Relaxed structures: F-43m InSb(110) on Fm-3m SnTe(100)

2 cells of InSb(110) on 3 of SnTe(100), with [1-10] along [011]; the film is strained by +3.0% and −2.9% in the plane and −0.6% along its normal. The learned potential PET-MAD placed the film on the substrate, for up to three pairs of terminations. DFT then relaxed up to 6 Å on each side of the interface, with the rest of the substrate held and the rest of the film rigid, and the same atoms of each slab alone.

The interface (20 In, 20 Sb, 21 Sn and 21 Te atoms), relaxed in r2SCAN+rVV10:
82
Lattice="4.4811 0 0 0 13.4432 0 0 0 56" pbc="T T F"
Te 2.231 2.232 6.571
Te 2.231 6.714 6.571
Te 2.231 11.195 6.571
Sn 0 0.02 6.675
Sn 0 4.501 6.675
Sn 0 8.982 6.675
Sn 2.232 2.244 9.592
Sn 2.232 6.725 9.592
Sn 2.232 11.206 9.592
Te 4.465 4.472 9.658
Te 4.465 8.953 9.658
Te 4.465 13.435 9.658
Sn 0 0 12.892
Te 2.24 2.24 12.892
Sn 0 4.481 12.892
Te 2.24 6.722 12.892
Sn 0 8.962 12.892
Te 2.24 11.203 12.892
Te 0 0 16.061
Sn 2.24 2.24 16.061
Te 0 4.481 16.061
Sn 2.24 6.722 16.061
Te 0 8.962 16.061
Sn 2.24 11.203 16.061
Sn 0 0 19.229
Te 2.24 2.24 19.229
Sn 0 4.481 19.229
Te 2.24 6.722 19.229
Sn 0 8.962 19.229
Te 2.24 11.203 19.229
Te 0.004 4.53 22.349
Sn 2.25 6.709 22.29
Te 0.004 8.977 22.34
Te 0.005 0.018 22.435
Sn 2.251 2.256 22.425
Sn 2.251 11.138 22.361
Te 2.25 2.262 25.407
Sn 0.01 13.409 25.419
Sn 0.012 4.269 25.538
Te 2.248 11.34 25.566
Sn 0.013 8.807 25.824
Te 2.251 6.737 26.168
Sb 0.012 3.535 28.473
Sb 0.015 9.926 28.58
In 2.252 5.193 28.703
In 2.256 11.572 28.651
Sb 2.256 0.106 30.729
In 0.015 1.853 30.768
Sb 2.254 6.871 30.923
In 0.014 8.495 30.951
Sb 0.014 3.485 33.134
In 2.256 5.19 33.133
Sb 0.014 10.206 33.134
In 2.256 11.912 33.133
Sb 2.255 0.124 35.429
In 0.015 1.829 35.428
Sb 2.255 6.846 35.429
In 0.015 8.551 35.428
Sb 0.014 3.485 37.724
In 2.256 5.19 37.723
Sb 0.014 10.206 37.724
In 2.256 11.912 37.723
Sb 2.255 0.124 40.019
In 0.015 1.829 40.018
Sb 2.255 6.846 40.019
In 0.015 8.551 40.018
Sb 0.014 3.485 42.314
In 2.256 5.19 42.313
Sb 0.014 10.206 42.314
In 2.256 11.912 42.313
Sb 2.255 0.124 44.608
In 0.015 1.829 44.608
Sb 2.255 6.846 44.608
In 0.015 8.551 44.608
Sb 0.019 3.533 46.872
Sb 0.019 10.255 46.872
In 2.262 5.245 46.964
In 2.262 11.967 46.964
In 0.012 1.351 48.606
In 0.012 8.073 48.606
Sb 2.252 6.653 49.446
Sb 2.252 13.375 49.446

The strained slab of F-43m InSb(110) alone (20 In and 20 Sb atoms), relaxed in r2SCAN+rVV10:
40
Lattice="4.4811 0 0 0 13.4432 0 0 0 34.56" pbc="T T F"
Sb 0.011 3.287 6.687
Sb 0.012 10.008 6.687
In 2.252 4.711 7.538
In 2.252 11.433 7.538
In 0.015 1.894 9.168
In 0.015 8.616 9.168
Sb 2.255 0.175 9.281
Sb 2.256 6.897 9.281
Sb 0.013 3.481 11.542
In 2.255 5.186 11.541
Sb 0.013 10.202 11.542
In 2.255 11.908 11.541
Sb 2.254 0.12 13.837
In 0.015 1.825 13.836
Sb 2.254 6.842 13.837
In 0.015 8.547 13.836
Sb 0.013 3.481 16.132
In 2.255 5.186 16.131
Sb 0.013 10.202 16.132
In 2.255 11.908 16.131
Sb 2.254 0.12 18.427
In 0.015 1.825 18.426
Sb 2.254 6.842 18.427
In 0.015 8.547 18.426
Sb 0.013 3.481 20.722
In 2.255 5.186 20.721
Sb 0.013 10.202 20.722
In 2.255 11.908 20.721
Sb 2.254 0.12 23.017
In 0.015 1.825 23.016
Sb 2.254 6.842 23.017
In 0.015 8.547 23.016
Sb 0.019 3.529 25.28
Sb 0.019 10.251 25.28
In 2.261 5.241 25.372
In 2.261 11.963 25.372
In 0.011 1.347 27.014
In 0.011 8.069 27.014
Sb 2.252 6.65 27.854
Sb 2.252 13.371 27.854
